Relaxed structures from a DFT study of these cases:
- the reaction HfCp(NMe2)3 → C11H22HfN3* + H* (by C-H scission; HfCp(NMe2)3 = (cyclopentadienyl)tris(dimethylamido)hafnium) at a full inhibitor layer of butanethiol (bound by BuSH → C4H9S* + ½ H2; 5.7 per nm²), less one molecule per cell, on bare Ru(0001)
- (cyclopentadienyl)tris(dimethylamido)hafnium adsorbed on a full inhibitor layer of butanethiol (bound by BuSH → C4H9S* + ½ H2; 5.7 per nm²), less one molecule per cell, on bare Ru(0001)
- the reaction HfCp(NMe2)3 → Hf(C5H5)(NMe2)2* + NMe2* (HfCp(NMe2)3 = (cyclopentadienyl)tris(dimethylamido)hafnium) at a full inhibitor layer of butanethiol (bound by BuSH → C4H9S* + ½ H2; 5.7 per nm²), less one molecule per cell, on bare Ru(0001)
- the reaction [C4H9S]* + HfCp(NMe2)3 → NMe2* + [C4H9S]Hf(C5H5)(NMe2)2 (HfCp(NMe2)3 = (cyclopentadienyl)tris(dimethylamido)hafnium) at a full inhibitor layer of butanethiol (bound by BuSH → C4H9S* + ½ H2; 5.7 per nm²), less one molecule per cell, on bare Ru(0001)
- the reaction HfCp(NMe2)3 → C11H22HfN3* + H* (by C-H scission; HfCp(NMe2)3 = (cyclopentadienyl)tris(dimethylamido)hafnium) at a full inhibitor layer of butanethiol (bound by BuSH → C4H9S* + ½ H2; 5.7 per nm²) on bare Ru(0001)
- (cyclopentadienyl)tris(dimethylamido)hafnium adsorbed on a full inhibitor layer of butanethiol (bound by BuSH → C4H9S* + ½ H2; 5.7 per nm²) on bare Ru(0001)
- the reaction [C4H9S]* + HfCp(NMe2)3 → NMe2* + [C4H9S]Hf(C5H5)(NMe2)2 (HfCp(NMe2)3 = (cyclopentadienyl)tris(dimethylamido)hafnium) at a full inhibitor layer of butanethiol (bound by BuSH → C4H9S* + ½ H2; 5.7 per nm²) on bare Ru(0001)
- the reaction HfCp(NMe2)3 → Hf(C5H5)(NMe2)2* + NMe2* (HfCp(NMe2)3 = (cyclopentadienyl)tris(dimethylamido)hafnium) at a full inhibitor layer of butanethiol (bound by BuSH → C4H9S* + ½ H2; 5.7 per nm²) on bare Ru(0001)

They can include metastable forms and reference structures, such as a clean host or a free molecule. Learned potentials proposed many of the starting structures, and made any amorphous part.

A slab (C32H72Ru100S8), relaxed in r2SCAN+rVV10 with the first 50 atoms held:
212
Lattice="13.485 0 0 -6.7425 11.6784 0 0 0 27.5" pbc="T T F"
Ru 0 1.557 6
Ru 2.697 1.557 6
Ru 5.394 1.557 6
Ru 8.091 1.557 6
Ru 10.788 1.557 6
Ru -1.349 3.893 6
Ru 1.348 3.893 6
Ru 4.045 3.893 6
Ru 6.742 3.893 6
Ru 9.439 3.893 6
Ru -2.697 6.229 6
Ru 0 6.229 6
Ru 2.697 6.229 6
Ru 5.394 6.229 6
Ru 8.091 6.229 6
Ru -4.046 8.564 6
Ru -1.349 8.564 6
Ru 1.348 8.564 6
Ru 4.045 8.564 6
Ru 6.742 8.564 6
Ru -5.394 10.9 6
Ru -2.697 10.9 6
Ru 0 10.9 6
Ru 2.697 10.9 6
Ru 5.394 10.9 6
Ru 1.348 0.779 8.126
Ru 4.045 0.779 8.126
Ru 6.742 0.779 8.126
Ru 9.439 0.779 8.126
Ru 12.136 0.779 8.126
Ru 0 3.114 8.126
Ru 2.697 3.114 8.126
Ru 5.394 3.114 8.126
Ru 8.091 3.114 8.126
Ru 10.788 3.114 8.126
Ru -1.349 5.45 8.126
Ru 1.348 5.45 8.126
Ru 4.045 5.45 8.126
Ru 6.742 5.45 8.126
Ru 9.439 5.45 8.126
Ru -2.697 7.786 8.126
Ru 0 7.786 8.126
Ru 2.697 7.786 8.126
Ru 5.394 7.786 8.126
Ru 8.091 7.786 8.126
Ru -4.046 10.121 8.126
Ru -1.349 10.121 8.126
Ru 1.348 10.121 8.126
Ru 4.045 10.121 8.126
Ru 6.742 10.121 8.126
Ru 5.385 1.556 10.24
Ru 8.09 1.554 10.246
Ru 10.788 1.559 10.233
Ru -1.357 3.89 10.249
Ru 6.739 3.897 10.245
Ru -2.7 6.239 10.234
Ru -0.007 6.224 10.235
Ru 5.402 6.238 10.243
Ru 8.094 6.229 10.246
Ru -4.045 8.569 10.233
Ru -1.351 8.556 10.249
Ru 4.052 8.564 10.233
Ru 2.702 10.905 10.232
Ru 0.007 1.546 10.257
Ru 2.681 1.561 10.261
Ru 1.357 3.885 10.251
Ru 4.043 3.889 10.252
Ru 9.446 3.894 10.256
Ru 2.698 6.232 10.261
Ru 1.356 8.556 10.254
Ru 6.741 8.567 10.254
Ru -5.386 10.907 10.265
Ru -2.707 10.9 10.251
Ru 0.003 10.908 10.251
Ru 5.397 10.903 10.262
Ru 12.181 0.749 12.349
Ru 1.348 0.779 12.309
Ru 4.027 0.769 12.315
Ru 6.779 0.778 12.319
Ru 9.453 0.767 12.306
Ru 0.008 3.119 12.318
Ru 5.402 3.1 12.314
Ru 10.786 3.1 12.327
Ru 8.089 3.157 12.311
Ru -1.337 5.442 12.307
Ru 4.051 5.422 12.304
Ru 9.422 5.423 12.329
Ru 1.333 5.476 12.297
Ru 6.744 5.469 12.274
Ru -2.691 7.757 12.32
Ru 0.003 7.798 12.324
Ru 2.705 7.773 12.33
Ru 5.432 7.77 12.342
Ru 8.077 7.779 12.316
Ru -1.339 10.116 12.305
Ru 1.344 10.133 12.315
Ru 4.049 10.12 12.308
Ru 6.755 10.157 12.291
Ru 2.691 3.144 12.36
Ru -4.054 10.166 12.354
S 5.352 1.506 14.039
S -4.06 8.536 14.009
S 4.071 8.593 14.023
S 10.738 1.538 14.075
S -0.14 4.596 14.098
S 0.015 9.326 14.052
S 3.597 4.337 14.301
S 8.6 4.366 14.296
H 7.048 6.18 14.847
H 6.295 4.585 15.035
H 2.019 6.028 15.144
C 7.204 5.162 15.229
H -2.101 4.118 15.348
H 8.744 1.415 15.367
H 5.471 10.663 15.409
C 9.782 1.208 15.64
H 3.575 1.855 15.563
C 2.865 5.475 15.558
C 4.552 1.384 15.697
C -1.107 4.444 15.655
H 3.682 6.18 15.736
H 9.897 0.132 15.794
H -1.636 6.505 15.762
C -4.338 8.301 15.818
C 4.124 9.049 15.813
H 4.397 0.314 15.859
H 8.094 8.026 15.913
C 0.149 9.113 15.875
H 1.013 8.461 16.03
H 6.248 9.213 16.011
H 3.207 9.623 15.98
H -3.729 7.438 16.098
C 5.367 9.853 16.141
H -0.629 3.653 16.241
H -0.753 8.574 16.174
H -4.483 10.409 16.191
H -0.543 11.094 16.21
H 1.194 10.943 16.271
C -1.141 5.761 16.398
H 4.061 8.118 16.381
H 5.403 3.117 16.609
H 10.105 3.079 16.619
H -0.117 6.119 16.55
C -4.017 9.527 16.647
H -2.935 9.712 16.644
C 0.263 10.454 16.574
H 1.608 4.137 16.676
C 7.535 5.182 16.712
H 6.386 1.672 16.785
C 5.353 2.039 16.8
C 10.216 2.015 16.844
C 2.512 4.737 16.834
H 8.489 5.699 16.867
H 11.276 1.838 17.062
H 3.312 4.029 17.08
H 7.679 4.155 17.07
H 6.247 6.858 17.116
H 5.515 5.304 17.446
C 6.453 5.867 17.54
H -2.911 5.445 17.584
C 5.339 10.438 17.555
H 4.521 11.162 17.622
C -1.846 5.645 17.746
H 1.583 6.456 17.737
H 6.26 11.012 17.707
H 8.311 1.831 17.813
C 2.317 5.69 18.011
H 7.869 9.225 18.028
C 9.367 1.683 18.069
H 3.663 2.025 18.132
H -2.026 7.782 18.073
C -4.531 9.346 18.073
C 0.193 10.356 18.098
C 4.727 1.768 18.165
H 3.257 6.225 18.195
H 9.47 0.622 18.32
H -1.456 4.774 18.287
H 4.769 0.693 18.363
H 1.392 8.557 18.377
H -0.754 9.887 18.389
H 2.308 10.059 18.439
H -4.139 8.412 18.488
H 0.172 11.372 18.506
C -1.67 6.893 18.6
H 5.983 8.66 18.63
H 4.239 8.873 18.601
H -4.517 11.455 18.575
C 5.189 9.407 18.669
C 1.358 9.595 18.716
H -0.615 7.056 18.837
C 6.85 5.998 19.004
C -4.181 10.504 18.994
H 5.292 3.612 19.147
H 9.576 3.599 19.057
H 0.919 4.46 19.118
H 7.716 6.656 19.112
H -3.1 10.572 19.141
H 6.475 2.318 19.33
C 5.403 2.535 19.291
C 9.725 2.539 19.276
C 1.869 4.978 19.278
H 7.123 5.027 19.423
H -2.219 6.822 19.541
H 10.774 2.404 19.554
H 2.605 4.229 19.585
H 6.04 6.409 19.612
H 5.229 9.883 19.651
H 1.296 9.585 19.806
H -4.642 10.385 19.976
H 9.114 2.286 20.145
H 1.734 5.673 20.109
H 4.977 2.283 20.265

A slab (C32H72Ru100S8), relaxed in r2SCAN+rVV10 with the first 50 atoms held:
212
Lattice="13.485 0 0 -6.7425 11.6784 0 0 0 27.5" pbc="T T F"
Ru 0 1.557 6
Ru 2.697 1.557 6
Ru 5.394 1.557 6
Ru 8.091 1.557 6
Ru 10.788 1.557 6
Ru -1.349 3.893 6
Ru 1.348 3.893 6
Ru 4.045 3.893 6
Ru 6.742 3.893 6
Ru 9.439 3.893 6
Ru -2.697 6.229 6
Ru 0 6.229 6
Ru 2.697 6.229 6
Ru 5.394 6.229 6
Ru 8.091 6.229 6
Ru -4.046 8.564 6
Ru -1.349 8.564 6
Ru 1.348 8.564 6
Ru 4.045 8.564 6
Ru 6.742 8.564 6
Ru -5.394 10.9 6
Ru -2.697 10.9 6
Ru 0 10.9 6
Ru 2.697 10.9 6
Ru 5.394 10.9 6
Ru 1.348 0.779 8.126
Ru 4.045 0.779 8.126
Ru 6.742 0.779 8.126
Ru 9.439 0.779 8.126
Ru 12.136 0.779 8.126
Ru 0 3.114 8.126
Ru 2.697 3.114 8.126
Ru 5.394 3.114 8.126
Ru 8.091 3.114 8.126
Ru 10.788 3.114 8.126
Ru -1.349 5.45 8.126
Ru 1.348 5.45 8.126
Ru 4.045 5.45 8.126
Ru 6.742 5.45 8.126
Ru 9.439 5.45 8.126
Ru -2.697 7.786 8.126
Ru 0 7.786 8.126
Ru 2.697 7.786 8.126
Ru 5.394 7.786 8.126
Ru 8.091 7.786 8.126
Ru -4.046 10.121 8.126
Ru -1.349 10.121 8.126
Ru 1.348 10.121 8.126
Ru 4.045 10.121 8.126
Ru 6.742 10.121 8.126
Ru 5.388 1.558 10.238
Ru 8.093 1.554 10.243
Ru 10.789 1.559 10.233
Ru -1.358 3.89 10.243
Ru 6.738 3.899 10.248
Ru -2.707 6.242 10.229
Ru -0.005 6.223 10.23
Ru 5.4 6.235 10.249
Ru -4.047 8.569 10.236
Ru 4.051 8.563 10.233
Ru -2.701 10.906 10.237
Ru 0.003 10.906 10.248
Ru 2.704 10.904 10.235
Ru 0.006 1.545 10.256
Ru 2.685 1.561 10.256
Ru 1.358 3.884 10.253
Ru 4.042 3.89 10.258
Ru 9.444 3.895 10.254
Ru 2.697 6.229 10.264
Ru 8.093 6.231 10.252
Ru -1.356 8.558 10.256
Ru 1.354 8.557 10.252
Ru 6.744 8.565 10.259
Ru -5.389 10.908 10.25
Ru 5.395 10.901 10.263
Ru 1.351 0.776 12.302
Ru 4.027 0.768 12.318
Ru 6.784 0.78 12.316
Ru 9.454 0.767 12.306
Ru 0.01 3.116 12.316
Ru 5.409 3.103 12.318
Ru 10.788 3.099 12.324
Ru 8.087 3.158 12.311
Ru -1.354 5.449 12.29
Ru 4.043 5.419 12.325
Ru 9.426 5.425 12.321
Ru 1.325 5.47 12.307
Ru 6.743 5.466 12.281
Ru -2.697 7.765 12.327
Ru 0.002 7.8 12.32
Ru 2.699 7.768 12.327
Ru 5.431 7.766 12.338
Ru 8.068 7.79 12.334
Ru -4.043 10.143 12.311
Ru -1.341 10.117 12.307
Ru 1.344 10.133 12.316
Ru 4.048 10.12 12.318
Ru 6.761 10.16 12.287
Ru 12.184 0.746 12.351
Ru 2.697 3.137 12.364
S 5.381 1.5 14.032
S 4.066 8.559 14.007
S 0.015 9.324 14.05
S 10.745 1.534 14.074
S -0.175 4.624 14.062
S -4.083 8.624 14.055
S 3.562 4.282 14.316
S 8.648 4.372 14.276
H 7.065 6.192 14.787
H -4.261 11.386 14.986
H -5.844 10.686 15.132
H 2.304 6.163 15.227
H 6.486 4.607 15.342
C 7.362 5.258 15.282
H 8.761 1.455 15.387
H -1.979 4.001 15.44
H 5.144 10.653 15.516
C 9.793 1.193 15.638
C 2.571 5.17 15.6
C -4.88 10.767 15.649
C 4.716 1.374 15.749
H 3.722 1.821 15.676
C -1.022 4.462 15.685
H 1.654 4.599 15.744
H -1.813 6.445 15.722
H 9.86 0.109 15.754
C 4.102 8.813 15.832
C -4.253 9.393 15.75
H 4.604 0.301 15.933
C 0.097 9.103 15.876
H 0.846 8.326 16.048
H 1.572 1.795 16.143
H 3.098 9.167 16.086
H 6.155 9.358 16.131
H -0.19 11.2 16.119
H -0.881 8.709 16.164
H -3.234 9.432 16.151
C 5.166 9.821 16.231
H 0.015 1.01 16.28
H -0.428 3.764 16.284
H 4.254 7.828 16.277
C -1.199 5.801 16.366
H -4.846 8.697 16.353
H 1.453 10.685 16.378
H 8.856 6.177 16.512
H -0.225 6.294 16.471
H 10.255 3.015 16.648
H 5.628 3.125 16.567
C 7.975 5.536 16.644
C 0.412 10.412 16.576
H 4.324 5.72 16.714
C 0.976 1.139 16.786
H 6.577 1.663 16.791
C 5.555 2.059 16.805
C 10.292 1.942 16.854
C 3.363 5.226 16.891
C -5.075 11.471 16.986
H 11.339 1.69 17.057
H 8.341 4.592 17.07
H 3.602 4.205 17.212
H 6.606 7.106 17.191
H -4.106 11.614 17.477
H -2.81 5.142 17.625
C 7.003 6.179 17.624
H 0.802 1.653 17.735
C -1.846 5.647 17.74
H 2.472 6.994 17.719
C 4.958 10.347 17.651
H 3.936 10.73 17.73
H -5.668 10.839 17.658
H 6.145 5.514 17.757
H 5.614 11.207 17.813
H 8.407 1.971 17.872
H -2.689 7.64 17.852
C 2.607 5.944 18.003
C 9.435 1.66 18.085
H 1.598 5.521 18.088
C 0.159 10.369 18.082
C 4.942 1.881 18.193
H 3.907 2.242 18.174
H 9.392 0.582 18.274
H -0.888 10.096 18.263
H 4.883 0.813 18.428
H -1.227 4.988 18.361
C -2.048 6.98 18.444
H 0.947 8.383 18.494
H 0.286 11.38 18.484
H -1.094 7.493 18.593
H 4.56 8.435 18.609
H 6.238 8.965 18.716
C 5.201 9.31 18.737
H 2.128 9.675 18.676
C 1.077 9.412 18.831
H 8.457 7.186 18.881
C 7.646 6.46 18.975
H 5.796 3.676 19.062
H 9.933 3.464 19.18
C 9.943 2.381 19.326
C 5.722 2.608 19.281
C 3.314 5.854 19.348
H 4.335 6.24 19.283
H 6.739 2.218 19.364
H 8.071 5.545 19.397
H -2.515 6.853 19.423
H 10.973 2.09 19.551
H 3.379 4.816 19.684
H 6.925 6.855 19.694
H 5.006 9.719 19.731
H 0.883 9.434 19.905
H 2.792 6.425 20.119
H 9.332 2.155 20.203
H 5.244 2.5 20.257

A slab (C32H72Ru100S8), relaxed in r2SCAN+rVV10 with the first 50 atoms held:
212
Lattice="13.485 0 0 -6.7425 11.6784 0 0 0 27.5" pbc="T T F"
Ru 0 1.557 6
Ru 2.697 1.557 6
Ru 5.394 1.557 6
Ru 8.091 1.557 6
Ru 10.788 1.557 6
Ru -1.349 3.893 6
Ru 1.348 3.893 6
Ru 4.045 3.893 6
Ru 6.742 3.893 6
Ru 9.439 3.893 6
Ru -2.697 6.229 6
Ru 0 6.229 6
Ru 2.697 6.229 6
Ru 5.394 6.229 6
Ru 8.091 6.229 6
Ru -4.046 8.564 6
Ru -1.349 8.564 6
Ru 1.348 8.564 6
Ru 4.045 8.564 6
Ru 6.742 8.564 6
Ru -5.394 10.9 6
Ru -2.697 10.9 6
Ru 0 10.9 6
Ru 2.697 10.9 6
Ru 5.394 10.9 6
Ru 1.348 0.779 8.126
Ru 4.045 0.779 8.126
Ru 6.742 0.779 8.126
Ru 9.439 0.779 8.126
Ru 12.136 0.779 8.126
Ru 0 3.114 8.126
Ru 2.697 3.114 8.126
Ru 5.394 3.114 8.126
Ru 8.091 3.114 8.126
Ru 10.788 3.114 8.126
Ru -1.349 5.45 8.126
Ru 1.348 5.45 8.126
Ru 4.045 5.45 8.126
Ru 6.742 5.45 8.126
Ru 9.439 5.45 8.126
Ru -2.697 7.786 8.126
Ru 0 7.786 8.126
Ru 2.697 7.786 8.126
Ru 5.394 7.786 8.126
Ru 8.091 7.786 8.126
Ru -4.046 10.121 8.126
Ru -1.349 10.121 8.126
Ru 1.348 10.121 8.126
Ru 4.045 10.121 8.126
Ru 6.742 10.121 8.126
Ru 5.39 1.561 10.242
Ru 8.099 1.55 10.227
Ru 10.792 1.555 10.231
Ru 6.729 3.898 10.249
Ru -2.699 6.237 10.241
Ru -0.002 6.224 10.237
Ru 5.396 6.239 10.24
Ru 8.086 6.236 10.247
Ru -4.047 8.569 10.235
Ru 4.052 8.567 10.233
Ru 6.744 8.564 10.247
Ru 0.008 10.905 10.244
Ru 2.707 10.907 10.242
Ru 0.012 1.55 10.261
Ru 2.68 1.559 10.253
Ru -1.352 3.885 10.256
Ru 1.358 3.889 10.262
Ru 4.045 3.889 10.257
Ru 9.453 3.889 10.25
Ru 2.693 6.228 10.262
Ru -1.35 8.552 10.254
Ru 1.353 8.557 10.252
Ru -5.388 10.912 10.26
Ru -2.702 10.901 10.251
Ru 5.398 10.905 10.263
Ru 1.349 0.777 12.311
Ru 4.028 0.762 12.309
Ru 6.796 0.765 12.297
Ru 9.444 0.772 12.31
Ru 0.003 3.121 12.333
Ru 5.404 3.085 12.339
Ru 10.79 3.114 12.329
Ru 8.092 3.153 12.283
Ru -1.327 5.442 12.295
Ru 4.043 5.433 12.313
Ru 9.466 5.421 12.311
Ru 1.322 5.489 12.321
Ru 6.749 5.452 12.321
Ru -2.682 7.761 12.32
Ru 0.004 7.825 12.324
Ru 2.699 7.766 12.323
Ru 5.426 7.772 12.325
Ru 8.076 7.802 12.318
Ru -1.35 10.113 12.293
Ru 1.343 10.117 12.316
Ru 4.053 10.126 12.321
Ru -4.052 10.162 12.343
Ru 6.758 10.157 12.289
Ru 12.187 0.746 12.356
Ru 2.695 3.13 12.354
S 5.423 1.374 14.026
S 4.072 8.546 14.005
S -4.056 8.569 14.01
S 10.776 1.473 14.053
S -0.105 4.656 14.139
S 8.059 4.654 14.078
S 0.08 9.336 14.125
S 3.683 4.198 14.242
H 3.074 0.095 15.314
H -2.105 4.288 15.399
H -1.671 6.002 15.37
H 1.503 7.894 15.361
H 2.998 1.827 15.458
C -1.283 4.995 15.547
H 2.465 5.846 15.575
H 6.053 9.75 15.632
H 9.178 0.813 15.704
C 10.271 0.781 15.698
H 6.745 3.568 15.725
C 7.781 3.915 15.747
C 2.805 4.822 15.748
C 0.595 8.43 15.652
H 3.841 11.413 15.654
C 4.951 1.006 15.779
H 8.445 3.049 15.802
H -0.188 7.694 15.845
H 6.369 8.037 15.835
C 4.302 8.535 15.831
C -4.338 8.57 15.827
C 3.441 0.936 15.915
H 1.925 4.185 15.861
H 5.441 0.056 16.014
H -5.086 9.349 15.989
H 8.702 7.597 16.053
H 4.006 7.536 16.159
C 5.738 8.859 16.191
H 3.596 9.265 16.238
H 5.392 1.794 16.397
H -2.346 8.045 16.429
H -2.641 9.774 16.371
H 1.541 10.122 16.579
C -3.092 8.816 16.652
H 11.97 1.472 16.817
H 10.605 2.579 16.821
H 9.06 5.294 16.778
H 4.573 5.389 16.85
H 7.359 5.749 16.778
C 0.819 9.339 16.843
H -5.689 11.606 16.809
C 10.876 1.518 16.874
H 4.187 3.685 16.921
C 3.736 4.684 16.942
C -0.625 4.858 16.904
C 8.042 4.895 16.872
H 1.001 1.671 17.019
H -0.255 3.834 17.035
H 0.25 5.515 16.96
H -0.113 9.852 17.102
C 1.438 0.75 17.419
C 2.96 0.81 17.356
C 5.936 9.086 17.69
H 2.244 8.021 17.75
H -3.35 11.595 17.819
H 3.321 1.663 17.943
H -1.982 6.214 17.877
H 7.001 9.256 17.878
H -2.452 4.533 17.99
C -1.587 5.203 18.037
C 1.324 8.539 18.04
H 5.424 10.009 17.988
C -3.435 8.8 18.141
C 10.395 0.932 18.198
H 9.299 0.973 18.231
C 7.873 4.239 18.24
H 5.895 6.987 18.217
H 3.916 11.548 18.229
H 8.516 3.351 18.288
H 6.844 3.876 18.342
H 2.17 4.192 18.325
C 3.028 4.874 18.28
H 2.611 5.885 18.34
H 0.601 7.747 18.271
H -4.204 9.556 18.336
H 1.075 0.615 18.441
H -3.891 7.835 18.391
H 4.366 7.809 18.501
C 5.451 7.928 18.552
H -1.791 10.032 18.837
H -1.459 8.301 18.883
C -2.235 9.054 19.041
H 2.312 10.169 19.069
H 9.242 5.528 19.318
C 1.58 9.387 19.278
C 10.979 1.642 19.41
H 12.071 1.604 19.393
H 10.687 2.695 19.428
C -0.935 5.112 19.41
C 8.21 5.175 19.393
H 4.812 5.284 19.448
H 7.562 6.054 19.392
H 4.322 3.59 19.453
C 3.947 4.617 19.468
H -0.085 5.795 19.486
H -0.561 4.103 19.597
H 5.714 8.068 19.602
H 0.663 9.875 19.617
H 1.962 8.782 20.103
H -2.512 9.028 20.096
H -1.638 5.361 20.208
H 10.643 1.187 20.343
H 8.095 4.679 20.359
H 3.431 4.77 20.418

A slab (C43H95HfN3Ru100S8), relaxed in r2SCAN+rVV10 with the first 50 atoms held:
250
Lattice="13.485 0 0 -6.7425 11.6784 0 0 0 32.5" pbc="T T F"
Ru 0 1.557 6
Ru 2.697 1.557 6
Ru 5.394 1.557 6
Ru 8.091 1.557 6
Ru 10.788 1.557 6
Ru -1.349 3.893 6
Ru 1.348 3.893 6
Ru 4.045 3.893 6
Ru 6.742 3.893 6
Ru 9.439 3.893 6
Ru -2.697 6.229 6
Ru 0 6.229 6
Ru 2.697 6.229 6
Ru 5.394 6.229 6
Ru 8.091 6.229 6
Ru -4.046 8.564 6
Ru -1.349 8.564 6
Ru 1.348 8.564 6
Ru 4.045 8.564 6
Ru 6.742 8.564 6
Ru -5.394 10.9 6
Ru -2.697 10.9 6
Ru 0 10.9 6
Ru 2.697 10.9 6
Ru 5.394 10.9 6
Ru 1.348 0.779 8.126
Ru 4.045 0.779 8.126
Ru 6.742 0.779 8.126
Ru 9.439 0.779 8.126
Ru 12.136 0.779 8.126
Ru 0 3.114 8.126
Ru 2.697 3.114 8.126
Ru 5.394 3.114 8.126
Ru 8.091 3.114 8.126
Ru 10.788 3.114 8.126
Ru -1.349 5.45 8.126
Ru 1.348 5.45 8.126
Ru 4.045 5.45 8.126
Ru 6.742 5.45 8.126
Ru 9.439 5.45 8.126
Ru -2.697 7.786 8.126
Ru 0 7.786 8.126
Ru 2.697 7.786 8.126
Ru 5.394 7.786 8.126
Ru 8.091 7.786 8.126
Ru -4.046 10.121 8.126
Ru -1.349 10.121 8.126
Ru 1.348 10.121 8.126
Ru 4.045 10.121 8.126
Ru 6.742 10.121 8.126
Ru 5.388 1.556 10.235
Ru 8.095 1.552 10.236
Ru 10.789 1.56 10.228
Ru -1.36 3.889 10.245
Ru 6.737 3.897 10.249
Ru -2.703 6.241 10.225
Ru -0.006 6.232 10.235
Ru 5.402 6.232 10.241
Ru 8.092 6.23 10.249
Ru -4.044 8.571 10.232
Ru 4.05 8.563 10.234
Ru 0.009 10.9 10.238
Ru 2.701 10.907 10.242
Ru 0.014 1.545 10.254
Ru 2.689 1.56 10.259
Ru 1.356 3.886 10.251
Ru 4.037 3.892 10.253
Ru 9.443 3.897 10.252
Ru 2.699 6.233 10.27
Ru -1.349 8.553 10.251
Ru 1.354 8.559 10.263
Ru 6.74 8.563 10.251
Ru -5.388 10.906 10.267
Ru -2.702 10.902 10.272
Ru 5.398 10.899 10.256
Ru 9.412 0.747 12.319
Ru 1.361 0.784 12.328
Ru 4.009 0.764 12.332
Ru 6.767 0.779 12.287
Ru 0.005 3.135 12.318
Ru 5.417 3.111 12.308
Ru 10.794 3.112 12.314
Ru 8.085 3.154 12.308
Ru 4.05 5.417 12.323
Ru 9.422 5.425 12.327
Ru -1.351 5.452 12.296
Ru 1.329 5.472 12.302
Ru 6.74 5.471 12.277
Ru -2.696 7.761 12.31
Ru 0.007 7.812 12.337
Ru 2.696 7.768 12.332
Ru 5.425 7.766 12.337
Ru 8.073 7.775 12.323
Ru -4.05 10.146 12.347
Ru -1.347 10.123 12.301
Ru 1.326 10.125 12.32
Ru 4.046 10.102 12.309
Ru 6.75 10.141 12.3
Ru 12.153 0.763 12.367
Ru 2.687 3.141 12.356
H -0.005 0.036 13.411
S 5.465 1.506 13.997
S 10.755 1.523 14.019
S -4.041 8.508 14.017
S 4.108 8.578 14.042
S -0.193 4.631 14.093
S 0.107 9.303 14.14
S 3.573 4.243 14.289
S 8.677 4.332 14.286
H 6.311 9.943 14.991
H 2.15 6.044 15.125
H 7.321 6.183 15.112
H 6.418 4.658 15.159
H -2.125 4.201 15.424
C 7.388 5.121 15.367
H 1.854 8.418 15.482
C 2.598 5.15 15.563
C 6.063 1.278 15.71
H 7.103 1.621 15.687
C -1.085 4.402 15.693
H 11.16 0.063 15.832
H 6.057 0.196 15.844
C 11.185 1.15 15.771
C -3.991 8.157 15.826
H 6.581 8.403 15.764
C 0.875 8.817 15.757
C 4.556 9.021 15.795
H 12.224 1.473 15.884
H 1.795 4.477 15.876
H -3.626 7.129 15.903
C 6.034 9.345 15.871
H -1.357 6.489 16.096
H 0.263 8.001 16.147
H 3.912 9.865 16.053
H -0.65 3.512 16.159
H 8.46 8.186 16.174
H -2.078 8.996 16.316
H -3.384 10.164 16.304
H 1.531 10.791 16.299
H 4.373 6.054 16.352
H 4.282 8.168 16.42
H 10.164 2.87 16.551
H 5.254 3.061 16.577
C -0.941 5.607 16.598
C -3.129 9.137 16.594
H 9.253 1.385 16.672
H 4.207 1.658 16.735
C 3.511 5.488 16.724
C 0.964 9.964 16.745
C 10.261 1.804 16.777
C 5.254 1.986 16.776
C 7.828 4.911 16.809
H 0.123 5.812 16.753
H 8.847 5.299 16.925
H -0.044 10.348 16.935
H 7.891 3.836 17.017
H 3.918 4.564 17.147
C 6.476 10.108 17.119
H 7.563 10.231 17.06
H 6.069 11.123 17.083
H 2.444 7.22 17.372
H 1.419 1.235 17.463
H 6.766 6.626 17.535
H 5.927 5.114 17.783
C 6.914 5.579 17.826
C 2.783 6.276 17.802
H -2.698 5.529 17.852
H 2.635 9.274 17.918
C -1.617 5.39 17.954
C 5.849 1.696 18.15
H 0.733 3.527 18.107
H 1.87 5.743 18.08
C -3.314 8.951 18.098
C 1.59 9.556 18.079
C 10.745 1.63 18.215
H 6.876 2.076 18.172
H 5.927 0.612 18.28
H 11.782 1.985 18.297
H -1.482 4.345 18.257
H -3.169 7.895 18.35
H 2.486 3.454 18.38
H -4.354 9.181 18.362
H 10.78 0.564 18.47
C 1.351 1.021 18.526
H 1.09 8.657 18.458
H 5.011 9.378 18.549
C 6.096 9.478 18.452
H 6.533 8.483 18.575
H -1.331 9.642 18.618
H -1.074 7.349 18.714
H 1.907 11.597 18.722
H 4.532 7.086 18.797
H -2.583 10.878 18.761
H 1.251 0 18.862
C 1.51 3.34 18.861
C -2.368 9.816 18.916
H 9.883 3.457 19.001
C -1.066 6.307 19.039
C 3.621 6.537 19.044
H 8.808 2.071 19.084
C 1.52 10.66 19.124
C 9.849 2.382 19.193
H 4.979 3.375 19.215
C 7.451 5.505 19.249
H 4.041 1.88 19.337
C 5.056 2.287 19.304
H 8.428 5.993 19.327
H -0.028 6.053 19.27
H 6.435 10.098 19.287
N 1.371 2.006 19.426
H 0.492 10.843 19.444
H 3.93 5.598 19.514
H 1.422 4.104 19.636
H 7.576 4.466 19.565
H 3.071 7.122 19.787
H 6.776 5.99 19.959
H -1.644 6.24 19.965
H -2.442 9.606 19.985
H 2.106 10.408 20.012
H 10.131 2.216 20.233
H 5.528 2.068 20.265
H -1.252 3.455 20.332
H -4.835 10.141 20.562
H -3.878 11.587 20.903
C -0.898 3.205 21.321
H 3.036 4.189 21.329
C -4.577 10.865 21.347
Hf 1.175 1.828 21.543
H 6.501 9.818 21.728
H 11.545 1.288 21.757
H 0.491 4.887 21.799
H 4.618 3.629 21.857
N -5.762 11.528 21.874
C 12.213 2.072 22.079
C 3.552 3.648 22.127
C 0.02 3.96 22.096
H -4.027 10.327 22.134
N 3.021 2.311 22.285
C 6.809 10.578 22.46
H 5.913 11.076 22.826
H 4.809 1.459 23.018
H 3.459 4.241 23.052
C 3.753 1.586 23.3
C -0.587 2.128 23.32
C 0.208 3.295 23.333
H 7.274 10.045 23.302
H 3.325 0.594 23.456
H -0.647 1.397 24.112
H 0.86 3.613 24.131
H 3.74 2.113 24.268
